Computed properties of La2Bi2O4IBr3 (I4mm)

La2Bi2O4IBr3 was derived from LaBiO2I2 (P4mm; itself a constructed crystal) by replacing 75% of the I by Br in an ordered pattern.

VASP relaxed the cell in HSE06+D3, with PBE PAW potentials (O, Br, I_GW, La, Bi_d), a 520 eV cutoff, Gaussian smearing of 0.02 eV, 25% exact exchange screened at 0.2 1/Å, and energies, forces and stresses corrected to twice the k-points along each axis by r2SCAN's change. That geometry also served for G0W0@r2SCAN (VASP).

Computing times, on virtual CPUs of a shared Intel Xeon server
Method | k-points | One run
HSE06+D3 (VASP) | 2×2×2 | 7.2 min on 6 CPUs
r2SCAN+D3(BJ) (VASP) | 4×4×4 | 4.5 min on 2 CPUs
G0W0@r2SCAN (VASP) | 2×2×2 | 11 min on 16 CPUs
evGW0@r2SCAN (VASP) | 2×2×2 | 13 min on 16 CPUs
One run is the wall time to compute the 12-atom cell from scratch, at fixed geometry with those k-points, plus any analysis of its bands, orbitals and charges, which differs between methods. Semilocal runs correct the energies, forces and stresses of HSE06+D3 (VASP) for a coarse k-mesh, and a single run's time leaves them out.

The G0W0@r2SCAN gap is rough, as its basis and k-mesh aren't fully converged. Spin-orbit coupling is left out of the properties listed below, though the crystal holds Bi and I. Optical values are for the mean permittivity over polarisations, from direct transitions, broadened by 0.1 eV or more, and lack excitons, local fields and phonons. They have a k-mesh of their own, which can leave them a few per cent off. For G0W0@r2SCAN they come from the transitions of r2SCAN+D3(BJ), all moved by the difference between the direct gaps, which can jump by a few tenths of an eV where that gap changes its k-point or its bands. For HSE06+D3 they come from its own bands, often on a coarser mesh. The onset of absorption is not the band gap. In tests on known crystals, it was typically 23% too low in PBEsol and 8% too low in r2SCAN, but 9% too high with the hybrid HSE06. HSE06+D3 (VASP): In tests on layered crystals, this functional mostly had a layer's own lattice within 1%, but put the layers 2 to 3% too far apart. The HSE06+D3 k-mesh is coarse, which can put its gap about 0.1 eV off.

The crystal is tetragonal (I4mm). Its primitive cell in extended XYZ format, in Å:
12
Lattice="-3.9977 3.9977 0 -3.9977 -3.9977 0 3.9977 0 8.7367" pbc="T T T"
O -5.997 0.005 1.109
O -1.999 -0.005 1.109
O -3.993 -1.999 1.109
O -4.003 1.999 1.109
Br 0 0 3.898
Br -3.998 0 3.898
Br -1.999 -1.999 7.007
I -1.999 1.999 6.697
La -3.998 0 8.587
La 0 0 8.587
Bi -1.999 -1.999 2.303
Bi -1.999 1.999 2.292

Property | Method and value
Band gap (eV) | HSE06+D3 gives 3.05, G0W0@r2SCAN gives 3.34
Volume per atom (Å³) | HSE06+D3 gives 23.27
Onset of strong absorption (10 per μm), in eV | HSE06+D3 gives 4.64, G0W0@r2SCAN gives 4.94

In HSE06+D3 the gap is indirect; the valence edge is mainly Br p and O p; the conduction edge is mainly Bi p. The self-consistent evGW0@r2SCAN in the program VASP gives a band gap of 3.43 eV. PBEsol+D3(BJ) in the program GPAW disagrees on the volume per atom, giving 20.56 Å³. Rev-vdW-DF2 in the program VASP disagrees on the band gap, giving 1.93 eV.

Its HSE06+D3 energy of mixing from LaBiO2I2 and LaBiO2Br2 in the P4mm structure is +12 meV/atom.